Relaxed point defects in Lu5Pt2Sn (I4/mcm)

Each is one defect in a periodic cell, named by the atoms that it adds and removes. Nearby atoms may have rearranged, and its site needn't be the most stable one. Unless it was free, the lattice is the bulk crystal's, which may come from another functional.

One interstitial H atom (HLu10Pt4Sn2), relaxed in PBE with the lattice free:
17
Lattice="-7.5879 0 0 -7.5879 -7.5879 0 18.9697 18.9697 6.7662" pbc="T T T"
Pt -10.419 -6.463 0.083
Pt -6.625 -4.765 0.08
Lu -3.879 -3.717 0.082
Pt -8.721 -2.669 0.08
Pt -4.927 -0.972 0.083
Lu -0.085 0.077 0.082
Lu -2.674 -1.128 1.989
Lu -5.084 1.282 1.989
Lu -1.275 2.681 1.959
Lu 1.105 5.061 1.959
Sn 3.709 3.871 3.465
H 3.709 7.665 3.465
Sn 7.503 7.665 3.465
Lu 2.504 6.46 4.94
Lu 4.914 8.87 4.94
Lu 8.693 10.269 4.971
Lu 6.313 12.648 4.971
